Relaxed structures from a DFT study of Ti on Si's site in Si3N4 (P63/m)

They can include metastable forms and reference structures, such as a clean host or a free molecule. Learned potentials proposed many of the starting structures, and made any amorphous part.

A periodic cell (N96Si71Ti, charge -2, net moment 2 μB), relaxed in DD-r2SCAN (24.8% exact exchange):
168
Lattice="0 -13.1054 0 11.3496 -6.5527 0 -3.7832 6.5527 11.5686" pbc="T T T"
N 8.584 -15.266 0.717
Si 5.369 -14.613 0.728
Si 9.981 -14.25 0.721
N 5.184 -12.898 0.72
N 1.365 -11.15 0.724
N 8.937 -11.146 0.724
Si -0.209 -10.44 0.718
Si 7.363 -10.443 0.724
N 0.003 -8.732 0.738
N 4.809 -8.726 0.749
N 7.573 -8.734 0.7
Si 9.155 -8.048 0.674
Si 6.196 -7.704 0.734
N 1.386 -6.336 0.748
N 8.953 -6.334 0.704
N 5.153 -4.595 0.724
Si 3.576 -3.895 0.73
N 1.03 -2.17 0.707
N 3.791 -2.185 0.733
Si 2.415 -1.151 0.718
Si 1.587 -8.051 0.771
N 10.002 -8.485 2.072
N 7.562 -4.36 2.147
N 10.331 -17.486 2.158
Si 7.782 -15.765 2.163
N 6.212 -15.053 2.164
N 2.394 -13.309 2.163
N 9.948 -13.305 2.166
Si 5.156 -11.952 2.165
Si 2.198 -11.595 2.169
Si 9.771 -11.586 2.171
N 3.78 -10.919 2.172
N 6.557 -10.945 2.167
Si 3.994 -9.211 2.187
N 2.413 -8.516 2.205
N 6.161 -6.761 2.179
Si 1.372 -5.393 2.186
Si 8.934 -5.399 2.163
Si 5.985 -5.044 2.172
N 0 -4.36 2.178
N 2.783 -4.4 2.175
Si 0.218 -2.648 2.167
Si 9.185 -8.053 3.54
N 8.577 -15.262 3.608
Si 5.384 -14.617 3.611
Si 9.964 -14.24 3.619
N 5.156 -12.91 3.597
N 1.356 -11.151 3.611
N 8.938 -11.159 3.611
Si -0.224 -10.443 3.614
Si 7.367 -10.448 3.621
N -0.02 -8.73 3.611
N 4.794 -8.727 3.636
N 7.578 -8.74 3.59
Si 1.562 -8.07 3.628
Si 6.202 -7.71 3.635
N 1.411 -6.355 3.623
N 8.94 -6.336 3.589
N 5.159 -4.581 3.61
Si 3.581 -3.891 3.619
N 1.125 -2.239 3.571
N 3.816 -2.189 3.618
Si 2.439 -1.162 3.604
N -1.216 -2.015 4.752
Si 5.134 -11.974 5.047
N 6.56 -11.033 5.034
N 7.562 -4.363 5.03
Si 0.245 -2.684 5.026
N -1.024 2.177 5.047
Si 2.182 -11.607 5.061
N 3.766 -10.929 5.058
Si 3.951 -9.215 5.067
N 2.364 -8.551 5.061
N -1.418 -6.742 5.068
N 6.114 -6.75 5.06
Si 1.399 -5.425 5.075
Si 8.937 -5.438 5.088
Si -1.562 -5.005 5.063
Si 5.99 -5.038 5.059
N 0.041 -4.405 5.073
N 2.796 -4.409 5.066
Si 7.781 -2.673 5.055
N 6.214 -1.942 5.057
N 2.384 -0.216 5.055
N 8.58 -15.276 6.501
N 5.148 -12.908 6.501
N 1.349 -11.162 6.508
N 8.956 -11.053 6.508
Si -0.238 -10.46 6.509
Si 7.289 -10.482 6.505
N 7.262 -8.849 6.504
N -0.02 -8.743 6.514
N 4.64 -8.645 6.514
Ti 9.178 -8.398 6.509
Si 1.567 -8.092 6.52
Si -1.384 -7.696 6.506
Si 6.099 -7.705 6.51
N 1.44 -6.377 6.515
N 8.956 -6.296 6.509
N 5.169 -4.575 6.509
Si 3.588 -3.895 6.511
N 1.042 -2.195 6.51
N 3.793 -2.189 6.505
Si 5.37 -1.512 6.497
Si 2.405 -1.163 6.509
N -1.416 -6.743 7.945
Si 7.781 -2.672 7.948
N 6.215 -1.94 7.936
Si -2.413 1.115 7.93
Si 5.133 -11.972 7.955
N 6.56 -11.031 7.975
N 3.765 -10.927 7.953
Si 3.951 -9.214 7.961
N 2.364 -8.551 7.982
N 6.115 -6.749 7.96
Si 1.401 -5.426 7.955
Si -1.561 -5.006 7.953
Si 5.99 -5.038 7.959
N 0.042 -4.406 7.955
N 2.795 -4.409 7.956
N 7.561 -4.363 7.983
Si 0.247 -2.685 7.995
N 2.382 -0.216 7.962
Si 2.182 1.498 7.956
N -1.024 2.176 7.971
N -1.214 -2.013 8.264
Si 7.367 -10.447 9.388
N -0.018 -8.733 9.42
N 4.791 -8.722 9.393
N 7.579 -8.739 9.421
Si 1.563 -8.073 9.418
Si -1.385 -7.689 9.393
Si 6.204 -7.707 9.386
N 1.416 -6.358 9.41
N -2.411 -4.607 9.406
N 5.158 -4.582 9.408
Si 3.58 -3.89 9.403
N 3.815 -2.187 9.388
Si 5.383 -1.508 9.377
Si 2.438 -1.162 9.414
N -2.41 0.217 9.43
N 5.152 0.199 9.402
N 1.358 1.956 9.406
Si -0.224 2.66 9.405
N -2.77 4.394 9.392
N 1.125 -2.243 9.452
Si -2.163 -1.499 9.476
Si 5.153 -11.947 10.835
N 3.779 -10.914 10.836
N 6.554 -10.938 10.84
Si 3.994 -9.21 10.841
N -1.395 -6.754 10.845
N 6.161 -6.759 10.842
Si 1.377 -5.398 10.844
Si -1.579 -5.037 10.846
Si 5.985 -5.041 10.846
N 2.784 -4.401 10.85
Si 7.782 -2.656 10.839
N 6.214 -1.942 10.812
Si 2.198 1.51 10.847
N 2.412 -8.517 10.854
N 0.002 -4.367 10.855
N 7.562 -4.358 10.865
Si 0.219 -2.653 10.857
N -1.347 -1.937 10.944
N 2.388 -0.203 10.855
Si -2.418 1.153 10.857
N -1.016 2.167 10.86

A periodic cell (N96Si71Ti), relaxed in r2SCAN:
168
Lattice="0 -13.173 0 11.4081 -6.5865 0 -3.8027 6.5865 11.6245" pbc="T T T"
N 8.624 -15.341 0.731
Si 5.391 -14.691 0.727
Si 10.033 -14.334 0.736
N 5.21 -12.968 0.726
N 1.372 -11.207 0.724
N 8.984 -11.201 0.741
Si -0.213 -10.507 0.727
Si 7.397 -10.498 0.733
N -0.001 -8.792 0.725
N 4.82 -8.764 0.714
N 7.605 -8.778 0.718
Si 1.588 -8.11 0.72
Si 9.2 -8.102 0.725
Si 6.221 -7.734 0.665
N 1.412 -6.384 0.723
N 9.013 -6.378 0.725
N 5.175 -4.56 0.697
Si 3.582 -3.896 0.716
N 1.026 -2.184 0.719
N 3.796 -2.183 0.727
Si 2.416 -1.15 0.723
N 6.212 -6.705 2.022
Si 6.017 -5.008 2.142
N 10.389 -17.597 2.183
Si 7.821 -15.824 2.186
N 6.229 -15.138 2.183
N 2.386 -13.382 2.178
N 10.023 -13.389 2.183
Si 5.184 -12.021 2.178
Si 2.208 -11.659 2.175
Si 9.831 -11.67 2.182
N 3.8 -10.989 2.164
N 6.593 -11.012 2.183
Si 3.997 -9.272 2.164
N 2.418 -8.563 2.171
N 10.062 -8.541 2.169
Si 1.391 -5.439 2.179
Si 8.974 -5.428 2.176
N 0.009 -4.398 2.178
N 2.792 -4.415 2.176
N 7.614 -4.362 2.183
Si 0.224 -2.683 2.173
N 8.626 -15.325 3.638
Si 5.392 -14.689 3.635
Si 10.041 -14.327 3.641
N 5.206 -12.967 3.634
N 8.995 -11.269 3.638
N 1.377 -11.204 3.628
Si 7.423 -10.554 3.636
Si -0.209 -10.505 3.631
N 7.707 -8.871 3.632
N 0.004 -8.79 3.636
N 4.76 -8.8 3.634
Si 1.596 -8.114 3.634
Si 9.239 -8.118 3.631
Ti 6.266 -7.669 3.633
N 1.421 -6.387 3.633
N 8.957 -6.393 3.632
N 5.188 -4.625 3.634
Si 3.597 -3.919 3.633
N 1.028 -2.19 3.629
N 3.806 -2.201 3.631
Si 2.423 -1.162 3.626
Si 5.184 -12.022 5.09
Si 2.208 -11.659 5.081
N 3.8 -10.989 5.101
N 6.593 -11.012 5.089
Si 3.997 -9.273 5.103
N 2.419 -8.563 5.096
N -1.385 -6.803 5.099
Si 1.391 -5.439 5.088
Si 8.974 -5.428 5.089
Si -1.577 -5.084 5.094
Si 6.017 -5.008 5.126
N 0.009 -4.398 5.087
N 2.792 -4.415 5.09
N 7.615 -4.362 5.088
Si 0.224 -2.684 5.085
Si 7.822 -2.651 5.089
N -1.347 -1.955 5.093
N 6.229 -1.965 5.088
N 2.385 -0.209 5.074
N -1.02 2.163 5.079
N 6.212 -6.705 5.244
N 8.624 -15.338 6.545
N 5.211 -12.968 6.543
N 1.372 -11.205 6.53
N 8.984 -11.204 6.537
Si -0.213 -10.506 6.535
Si 7.397 -10.499 6.539
N -0.001 -8.791 6.547
N 7.604 -8.779 6.547
Si 1.588 -8.109 6.547
Si 9.199 -8.102 6.538
Si -1.375 -7.746 6.55
N 1.412 -6.384 6.544
N 9.013 -6.378 6.54
Si 3.582 -3.896 6.55
N 1.026 -2.186 6.538
N 3.796 -2.184 6.534
Si 5.391 -1.518 6.542
Si 2.415 -1.151 6.526
N 4.82 -8.764 6.553
Si 6.221 -7.734 6.601
N 5.176 -4.56 6.572
Si 5.183 -12.017 7.993
N 3.801 -10.978 7.997
N 6.587 -10.997 7.992
Si 4.011 -9.262 8.005
N 2.426 -8.558 8
N -1.407 -6.791 7.997
N 6.183 -6.785 8.044
Si 1.379 -5.432 7.995
Si -1.594 -5.067 7.993
Si 6.008 -5.059 8.012
N -0.003 -4.394 7.989
N 2.779 -4.408 7.999
N 7.603 -4.389 7.995
Si 0.207 -2.679 7.986
Si 7.813 -2.672 7.993
N -1.376 -1.97 7.989
N 6.23 -1.966 7.994
N 2.385 -0.201 7.971
Si -2.425 1.156 7.993
Si 2.208 1.523 7.983
N -1.024 2.176 7.988
Si 7.392 -10.498 9.446
N -0.003 -8.779 9.448
Si -1.384 -7.74 9.447
N 1.409 -6.38 9.448
N -2.431 -4.614 9.443
N 1.016 -2.181 9.434
N 3.798 -2.192 9.436
Si -2.214 -1.52 9.442
Si 5.392 -1.517 9.445
Si 2.414 -1.155 9.413
N -2.395 0.205 9.444
N 5.209 0.207 9.445
N 1.371 1.98 9.43
Si -0.215 2.678 9.439
N -2.785 4.411 9.444
N 4.82 -8.767 9.459
N 7.602 -8.781 9.452
Si 1.59 -8.105 9.45
Si 6.219 -7.742 9.476
N 5.174 -4.608 9.464
Si 3.588 -3.908 9.452
N 2.379 -0.199 10.846
Si 5.18 -12.017 10.896
N 3.799 -10.978 10.902
N 6.583 -10.999 10.898
Si 4.009 -9.261 10.908
N 2.427 -8.553 10.902
N -1.415 -6.789 10.896
N 6.198 -6.79 10.919
Si 1.381 -5.43 10.9
Si -1.594 -5.065 10.895
Si 6.012 -5.065 10.91
N -0.002 -4.392 10.892
N 2.783 -4.409 10.905
N 7.604 -4.392 10.899
Si 0.208 -2.676 10.888
Si 7.815 -2.676 10.895
N -1.378 -1.973 10.892
N 6.231 -1.967 10.897
Si -2.423 1.154 10.896
Si 2.204 1.527 10.881
N -1.025 2.179 10.891

A periodic cell (N96Si71Ti, charge -1, net moment 1 μB), relaxed in r2SCAN:
168
Lattice="0 -13.173 0 11.4081 -6.5865 0 -3.8027 6.5865 11.6245" pbc="T T T"
N 8.625 -15.348 0.695
Si 5.386 -14.689 0.713
Si 10.026 -14.326 0.711
N 5.219 -12.964 0.721
N 1.377 -11.195 0.734
N 8.98 -11.205 0.72
Si -0.211 -10.5 0.728
Si 7.397 -10.498 0.724
N -0.003 -8.783 0.726
N 4.819 -8.751 0.731
N 7.599 -8.781 0.741
Si 1.589 -8.108 0.732
Si 9.192 -8.106 0.734
Si 6.225 -7.737 0.732
N 1.414 -6.383 0.732
N 9.006 -6.38 0.735
N 5.173 -4.614 0.729
Si 3.588 -3.908 0.728
N 3.796 -2.193 0.721
Si 2.417 -1.144 0.74
N 1.011 -2.156 0.808
Si 7.807 -15.841 2.135
N 10.39 -17.587 2.18
N 6.218 -15.147 2.16
N 2.401 -13.369 2.197
N 10.008 -13.372 2.157
Si 5.185 -12.017 2.173
Si 9.818 -11.651 2.173
Si 2.213 -11.649 2.186
N 3.805 -10.973 2.173
N 6.587 -10.997 2.177
Si 4.011 -9.258 2.178
N 2.426 -8.557 2.184
N 10.02 -8.561 2.195
N 6.195 -6.788 2.184
Si 1.381 -5.428 2.182
Si 8.983 -5.43 2.184
Si 6.012 -5.063 2.18
N 0 -4.386 2.2
N 2.784 -4.409 2.181
N 7.603 -4.387 2.166
Si 0.202 -2.667 2.226
N 8.618 -15.33 3.552
Si 5.389 -14.693 3.621
Si 10.025 -14.319 3.615
N 5.207 -12.966 3.621
N 1.374 -11.197 3.635
N 8.98 -11.198 3.626
Si -0.212 -10.496 3.633
Si 7.394 -10.5 3.631
N -0.002 -8.78 3.628
N 4.823 -8.764 3.627
N 7.599 -8.783 3.639
Si 1.589 -8.103 3.635
Si 9.189 -8.107 3.641
Si 6.222 -7.74 3.635
N 1.419 -6.378 3.633
N 9.015 -6.382 3.636
N 5.176 -4.619 3.634
Si 3.592 -3.911 3.633
N 3.796 -2.194 3.622
Si 2.421 -1.149 3.643
N 1.015 -2.161 3.664
N -1.336 -6.754 5.046
Si 7.818 -2.664 5.004
Si 5.175 -12.02 5.077
Si 2.2 -11.654 5.092
N 3.791 -10.981 5.071
N 6.584 -11.004 5.08
Si 4.011 -9.271 5.073
N 2.438 -8.549 5.08
N 6.196 -6.798 5.09
Si 1.383 -5.427 5.085
Si 8.993 -5.432 5.09
Si -1.576 -5.053 5.074
Si 6.018 -5.067 5.09
N 0.012 -4.375 5.095
N 2.784 -4.408 5.083
N 7.609 -4.393 5.06
Si 0.213 -2.665 5.106
N -1.383 -1.993 5.086
N 6.219 -1.975 5.063
N 2.389 -0.203 5.095
N -1.009 2.17 5.082
N 8.734 -15.317 6.292
N 5.192 -12.96 6.521
N 1.361 -11.207 6.546
N 8.984 -11.212 6.533
Si -0.221 -10.476 6.538
Si 7.395 -10.516 6.537
N 0.038 -8.771 6.538
N 4.826 -8.799 6.521
N 7.603 -8.798 6.539
Si 1.616 -8.097 6.538
Si 9.197 -8.13 6.54
Si 6.213 -7.766 6.534
Si -1.347 -7.73 6.498
N 1.425 -6.374 6.539
N 9.067 -6.41 6.525
N 5.169 -4.636 6.537
Si 3.598 -3.909 6.536
N 3.796 -2.197 6.519
Si 5.401 -1.517 6.545
Si 2.426 -1.157 6.546
N 1.012 -2.164 6.556
Si 5.179 -12.036 7.991
N 3.797 -10.988 7.987
N 6.589 -11.017 7.991
Si 4.022 -9.278 7.982
N 2.457 -8.543 7.986
N 6.123 -6.851 7.986
N -1.413 -6.803 7.99
Si 1.39 -5.424 7.99
Si -1.591 -5.081 7.992
Si 6.002 -5.115 7.99
N 7.591 -4.585 7.995
N 0.001 -4.395 7.995
N 2.784 -4.399 7.991
Si 0.208 -2.678 8.002
Ti 8.009 -2.694 7.991
N -1.384 -1.996 7.998
N 6.18 -1.908 7.991
N 2.396 -0.208 7.998
Si -2.413 1.097 7.995
Si 2.204 1.515 7.994
N -1.067 2.226 7.992
Si 7.395 -10.516 9.446
N 0.037 -8.771 9.438
N 4.826 -8.799 9.44
N 7.604 -8.798 9.448
Si 1.614 -8.097 9.435
Si 6.214 -7.766 9.439
N 1.424 -6.373 9.441
N 5.168 -4.636 9.443
Si 3.599 -3.909 9.446
N 1.012 -2.164 9.45
Si 5.401 -1.517 9.436
N 1.359 1.964 9.441
Si -0.221 2.697 9.448
Si -1.348 -7.73 9.482
N -2.423 -4.624 9.451
N 3.797 -2.196 9.467
Si -2.21 -1.543 9.457
Si 2.426 -1.157 9.451
N -2.34 0.176 9.465
N 5.192 0.213 9.46
N -2.674 4.441 9.691
Si 5.174 -12.019 10.904
N 3.789 -10.981 10.901
N 6.585 -11.005 10.903
Si 4.008 -9.271 10.884
N 2.434 -8.551 10.891
N -1.338 -6.753 10.934
N 6.201 -6.798 10.881
Si 1.384 -5.426 10.895
Si -1.575 -5.052 10.909
Si 6.019 -5.068 10.889
N 0.013 -4.375 10.897
N 2.784 -4.407 10.899
N 7.609 -4.393 10.928
Si 0.215 -2.666 10.903
N -1.379 -1.992 10.912
N 6.219 -1.975 10.918
N 2.386 -0.205 10.904
Si -2.415 1.154 10.9
Si 2.198 1.518 10.897
N -1.01 2.17 10.903
Si -3.59 3.922 10.98

A periodic cell (N96Si71Ti, charge -2, net moment 2 μB), relaxed in r2SCAN:
168
Lattice="0 -13.173 0 11.4081 -6.5865 0 -3.8027 6.5865 11.6245" pbc="T T T"
N 8.628 -15.345 0.72
Si 5.397 -14.689 0.731
Si 10.032 -14.323 0.725
N 5.212 -12.965 0.724
N 1.372 -11.208 0.727
N 8.982 -11.203 0.729
Si -0.21 -10.494 0.721
Si 7.4 -10.496 0.729
N 0.003 -8.777 0.742
N 7.611 -8.779 0.704
Si 9.202 -8.09 0.679
Si 6.226 -7.744 0.736
N 9 -6.367 0.708
N 5.179 -4.618 0.727
Si 3.594 -3.915 0.733
N 1.034 -2.18 0.713
N 3.809 -2.196 0.736
Si 2.426 -1.157 0.723
N 4.833 -8.771 0.75
Si 1.595 -8.093 0.773
N 1.394 -6.369 0.751
N 10.052 -8.53 2.086
N 10.384 -17.577 2.169
Si 7.821 -15.846 2.173
N 6.244 -15.131 2.175
N 2.405 -13.378 2.174
N 9.998 -13.374 2.178
Si 5.184 -12.014 2.176
Si 2.209 -11.656 2.18
Si 9.821 -11.646 2.182
N 3.8 -10.976 2.182
N 6.591 -11.001 2.179
Si 4.015 -9.259 2.195
N 2.426 -8.56 2.215
N 6.19 -6.795 2.188
Si 1.379 -5.421 2.197
Si 8.979 -5.425 2.173
Si 6.015 -5.07 2.182
N 0 -4.383 2.188
N 2.797 -4.423 2.185
N 7.6 -4.381 2.157
Si 0.219 -2.662 2.181
N 8.622 -15.344 3.626
Si 5.411 -14.692 3.629
Si 10.015 -14.315 3.637
N 5.186 -12.977 3.616
N 1.363 -11.209 3.628
N 8.984 -11.215 3.63
Si -0.225 -10.499 3.632
Si 7.405 -10.5 3.641
N -0.019 -8.777 3.63
N 7.616 -8.784 3.608
Si 1.571 -8.112 3.646
Si 9.229 -8.089 3.556
N 1.418 -6.388 3.64
N 8.982 -6.366 3.604
N 5.185 -4.604 3.628
Si 3.598 -3.911 3.636
N 1.122 -2.247 3.595
N 3.834 -2.2 3.636
Si 2.447 -1.169 3.623
N 4.818 -8.771 3.652
Si 6.232 -7.749 3.651
N -1.229 -2.002 4.786
Si 5.162 -12.034 5.072
Si 2.195 -11.667 5.085
N 6.593 -11.084 5.06
N 3.786 -10.985 5.083
Si 3.975 -9.262 5.091
N 2.381 -8.592 5.086
N -1.426 -6.779 5.092
N 6.146 -6.784 5.085
Si 1.404 -5.45 5.099
Si 8.984 -5.474 5.115
Si 6.02 -5.065 5.084
Si -1.57 -5.034 5.088
N 0.038 -4.426 5.095
N 2.809 -4.432 5.091
N 7.603 -4.391 5.06
Si 0.235 -2.694 5.065
Si 7.822 -2.69 5.08
N 6.249 -1.953 5.08
N 2.4 -0.215 5.08
N -1.029 2.181 5.074
N 8.626 -15.358 6.533
N 5.18 -12.975 6.532
N 1.357 -11.219 6.54
N 9.002 -11.11 6.54
Si -0.237 -10.515 6.54
Si 7.332 -10.533 6.536
N 7.321 -8.886 6.535
N -0.019 -8.79 6.545
N 4.677 -8.696 6.545
Ti 9.231 -8.46 6.541
Si -1.391 -7.738 6.538
Si 6.137 -7.744 6.541
N 1.445 -6.409 6.547
N 9.006 -6.354 6.541
N 5.194 -4.6 6.54
Si 3.606 -3.915 6.542
N 1.055 -2.202 6.542
N 3.817 -2.2 6.536
Si 5.402 -1.52 6.529
Si 2.425 -1.167 6.54
Si 1.576 -8.131 6.551
Si 5.161 -12.033 7.993
N 6.592 -11.082 8.012
N 3.786 -10.983 7.992
Si 3.974 -9.261 7.999
N 2.38 -8.592 8.018
N -1.424 -6.78 7.984
N 6.147 -6.784 7.998
Si 1.405 -5.452 7.994
Si 6.02 -5.064 7.997
Si -1.57 -5.035 7.991
N 0.039 -4.427 7.995
N 2.809 -4.432 7.994
N 7.602 -4.39 8.016
Si 0.236 -2.695 8.02
Si 7.822 -2.69 7.987
N 6.249 -1.952 7.975
N 2.397 -0.215 8.001
Si -2.425 1.113 7.966
Si 2.195 1.506 7.994
N -1.029 2.18 8.007
N -1.226 -2 8.293
Si 7.406 -10.499 9.433
N 4.816 -8.765 9.439
Si -1.392 -7.731 9.439
Si 6.234 -7.746 9.433
Si 3.598 -3.909 9.448
N 3.832 -2.198 9.434
Si 5.41 -1.516 9.423
N 5.182 0.2 9.446
Si -0.225 2.672 9.449
N -2.783 4.414 9.439
N -0.017 -8.78 9.463
N 7.617 -8.782 9.466
Si 1.572 -8.115 9.462
N 1.423 -6.391 9.455
N -2.424 -4.629 9.45
N 5.184 -4.605 9.453
N 1.123 -2.252 9.49
Si -2.178 -1.502 9.523
Si 2.445 -1.169 9.458
N -2.426 0.22 9.477
N 1.364 1.965 9.451
Si 5.181 -12.009 10.887
N 3.798 -10.971 10.888
N 6.589 -10.995 10.892
Si 4.014 -9.258 10.893
N 2.425 -8.561 10.906
N -1.404 -6.79 10.897
N 6.19 -6.792 10.896
Si 1.384 -5.426 10.897
Si -1.588 -5.063 10.898
Si 6.014 -5.066 10.899
N 0.002 -4.39 10.907
N 2.798 -4.424 10.902
N 7.599 -4.38 10.918
Si 0.22 -2.667 10.905
Si 7.821 -2.67 10.894
N 6.246 -1.951 10.865
N 2.398 -0.205 10.907
Si -2.432 1.161 10.91
Si 2.21 1.517 10.898
N -1.022 2.178 10.911
N -1.356 -1.947 10.993
